Relaxed structures: I41md NbP(001) on P4/mmm TiAlN2(001) [rock salt (100)]

4 cells of NbP(001) on 5 of TiAlN2(001), with [100] along [120]; the film is strained by −2.0% and −2.0% in the plane and +1.9% along its normal. The learned potential PET-MAD placed the film on the substrate, for up to three pairs of terminations. DFT then relaxed up to 6 Å on each side of the interface, with the rest of the substrate held and the rest of the film rigid, and the same atoms of each slab alone.

The strained slab of I41md NbP(001) alone (20 Nb and 20 P atoms), relaxed in r2SCAN+rVV10:
40
Lattice="2.9234 5.8468 0 -5.8468 2.9234 0 0 0 25.6" pbc="T T F"
Nb 0.73 2.197 6.531
Nb -2.195 3.66 6.531
Nb 2.188 5.119 6.531
Nb -0.733 6.579 6.531
P -1.464 1.466 7.399
P -4.388 2.926 7.399
P -0.003 4.388 7.402
P -2.926 5.851 7.402
Nb -0.003 0.735 9.324
Nb -2.926 2.196 9.324
Nb 1.459 3.658 9.325
Nb -1.465 5.12 9.325
P -0.734 2.927 10.319
P -3.657 4.389 10.319
P 0.728 5.851 10.319
P -2.195 7.313 10.319
Nb -1.464 1.466 12.232
Nb -4.388 2.927 12.232
Nb -0.003 4.389 12.232
Nb -2.926 5.851 12.232
P 0.728 2.198 13.212
P -2.195 3.66 13.212
P 2.19 5.121 13.212
P -0.733 6.583 13.212
Nb -0.735 2.923 15.115
Nb -3.658 4.385 15.115
Nb 0.727 5.847 15.115
Nb -2.196 7.308 15.115
P -0.005 0.73 16.113
P -2.928 2.192 16.113
P 1.457 3.654 16.113
P -1.467 5.115 16.113
Nb 0.726 2.194 18.058
Nb -2.197 3.656 18.058
Nb 2.188 5.118 18.058
Nb -0.736 6.579 18.058
P -1.469 1.465 18.994
P -4.392 2.926 18.994
P -0.007 4.388 18.994
P -2.931 5.85 18.994

The interface (15 Al, 30 N, 20 Nb, 20 P and 15 Ti atoms), relaxed in r2SCAN+rVV10:
100
Lattice="2.9234 5.8468 0 -5.8468 2.9234 0 0 0 38.4" pbc="T T F"
N -2.929 2.923 6.602
N -0.005 2.923 6.602
N -2.929 5.846 6.602
N -0.005 5.846 6.602
N 2.918 5.846 6.602
Ti -1.467 1.46 6.652
Ti -4.39 4.384 6.652
Ti -1.467 4.384 6.652
Ti 1.457 4.384 6.652
Ti -1.467 7.307 6.652
Al 0 0 8.659
N -1.463 1.462 8.659
Al -2.923 2.924 8.659
Al 0 2.923 8.659
N -4.386 4.385 8.659
N -1.463 4.385 8.659
N 1.461 4.385 8.659
Al -2.923 5.847 8.659
Al 0 5.847 8.659
N -1.463 7.309 8.659
N 0 0 10.739
Ti -1.462 1.462 10.739
N -2.923 2.923 10.739
N 0 2.923 10.739
Ti -4.385 4.385 10.739
Ti -1.462 4.385 10.739
Ti 1.462 4.385 10.739
N -2.923 5.847 10.739
N 0 5.847 10.739
Ti -1.462 7.308 10.739
N -1.457 1.461 12.83
Al -2.923 2.923 12.849
Al -0.003 2.927 12.838
N -4.389 4.385 12.83
N -1.462 4.389 12.829
N 1.462 4.385 12.828
Al -2.926 5.842 12.84
Al 0.003 5.851 12.84
N -1.462 7.304 12.829
Al -2.92 8.766 12.838
Ti -1.434 1.465 14.943
N -2.923 2.923 14.897
N -0.009 2.934 14.909
Ti -4.413 4.381 14.943
Ti -1.458 4.405 14.946
Ti 1.462 4.385 14.943
N -2.935 5.833 14.909
N 0.012 5.86 14.909
Ti -1.465 7.287 14.946
N -2.914 8.758 14.909
Al -2.923 2.923 16.923
Al -0.054 3.006 17.027
N -1.508 4.418 17.031
N 1.462 4.384 16.977
Al -3.011 5.792 17.008
Al 0.089 5.901 17.009
N -1.414 7.275 17.032
Al -2.869 8.685 17.026
N -1.423 1.512 17.053
N -4.424 4.334 17.052
Nb 1.463 4.382 19.243
Nb -1.461 5.844 19.197
Nb 0.001 1.459 19.259
Nb -2.922 2.919 19.684
P -0.671 3.697 20.244
P -3.651 5.186 20.244
P 0.73 6.499 20.245
P -2.251 7.99 20.245
Nb 0.741 2.928 22.176
Nb -2.189 4.39 22.174
Nb 2.184 5.834 22.177
Nb -0.733 7.296 22.174
P -1.456 2.19 23.174
P -4.388 3.65 23.174
P 0.003 5.111 23.178
P -2.924 6.575 23.178
Nb -0.73 3.65 25.096
Nb -3.653 5.112 25.096
Nb 0.732 6.574 25.096
Nb -2.191 8.035 25.096
P 0.001 1.459 26.076
P -2.922 2.921 26.076
P 1.463 4.383 26.076
P -1.46 5.844 26.076
Nb -1.462 2.184 27.979
Nb -4.385 3.646 27.979
Nb 0 5.108 27.979
Nb -2.923 6.569 27.979
P 0.73 2.915 28.977
P -2.193 4.377 28.977
P 2.192 5.838 28.977
P -0.732 7.3 28.977
Nb -0.001 1.456 30.922
Nb -2.924 2.917 30.922
Nb 1.461 4.379 30.922
Nb -1.463 5.84 30.922
P -0.734 3.649 31.858
P -3.658 5.111 31.858
P 0.727 6.573 31.858
P -2.196 8.034 31.858
